Relaxed crystal structures

CuGa2Se3Br (Cm), relaxed in r2SCAN+rVV10:
{"group": "Cm", "cell": {"a": 12.859, "b": 3.858, "c": 6.876, "beta": 98.95}, "sites": [["Cu", "2a", 0, 0, 0], ["Ga", "2a", 0.2556, 0, 0.7361], ["Ga", "2a", 0.5012, 0, 0.4903], ["Se", "2a", 0.4441, 0, 0.8102], ["Se", "2a", 0.6947, 0, 0.5324], ["Se", "2a", 0.9359, 0, 0.3026], ["Br", "2a", 0.1961, 0, 0.0442]]}

CuGaBr4 (P-42c), relaxed in r2SCAN+rVV10:
{"group": "P-42c", "cell": {"a": 5.608, "c": 10.651}, "sites": [["Cu", "2e", 0, 0, 0], ["Ga", "2b", 0.5, 0, 0.25], ["Br", "8n", 0.2617, 0.2506, 0.125]]}

CuGaBr4 (I-4), relaxed in r2SCAN+rVV10:
{"group": "I-4", "cell": {"a": 5.6, "c": 10.665}, "sites": [["Cu", "2a", 0, 0, 0], ["Ga", "2c", 0, 0.5, 0.25], ["Br", "8g", 0.2512, 0.2621, 0.125]]}

CuGaI4 (Pc), relaxed in r2SCAN+rVV10:
{"group": "Pn", "cell": {"a": 8.537, "b": 7.184, "c": 6.912, "beta": 90.37}, "sites": [["Cu", "2a", 0.25, 0.3257, 0], ["Ga", "2a", -0.0007, 0.8291, -0.0009], ["I", "2a", 0.2506, 0.3356, 0.3746], ["I", "2a", 0.7466, 0.3336, 0.3698], ["I", "2a", 0.0043, 0.8234, 0.372], ["I", "2a", 0.4978, 0.8347, 0.371]]}

CuGa2I7 (P1), relaxed in r2SCAN+rVV10:
{"group": "P1", "cell": {"a": 6.086, "b": 7.221, "c": 9.424, "alpha": 80.83, "beta": 90.04, "gamma": 65.07}, "sites": [["Cu", "1a", 0, 0, 0], ["Ga", "1a", 0.1043, 0.7252, 0.416], ["Ga", "1a", 0.2773, 0.4272, 0.8587], ["I", "1a", 0.1819, 0.1416, 0.7826], ["I", "1a", 0.8895, 0.7179, 0.9229], ["I", "1a", 0.6031, 0.286, 0.0694], ["I", "1a", 0.3176, 0.8641, 0.2181], ["I", "1a", 0.0366, 0.4251, 0.3612], ["I", "1a", 0.7466, 0.0137, 0.4934], ["I", "1a", 0.4604, 0.5749, 0.6383]]}

CuGaI2Br2 (C2), relaxed in r2SCAN+rVV10:
{"group": "I2", "cell": {"a": 6.012, "b": 10.901, "c": 5.872, "beta": 89.61}, "sites": [["Cu", "2a", 0, 0, 0], ["Ga", "2b", 0.5, 0.2563, 0], ["I", "4c", 0.2539, 0.1259, 0.2605], ["Br", "4c", 0.7697, 0.8786, 0.2648]]}

CuGaI4 (P-42c), relaxed in r2SCAN+rVV10:
{"group": "P-42c", "cell": {"a": 6.022, "c": 11.505}, "sites": [["Ga", "2e", 0, 0, 0], ["Cu", "2b", 0.5, 0, 0.25], ["I", "8n", 0.2497, 0.2552, 0.1244]]}

CuGaI2 (I4/mcm), relaxed in r2SCAN+rVV10:
{"group": "I4/mcm", "cell": {"a": 8.004, "c": 6.967}, "sites": [["Ga", "4a", 0, 0, 0.25], ["Cu", "4b", 0, 0.5, 0.25], ["I", "8h", 0.1735, 0.6735, 0]]}
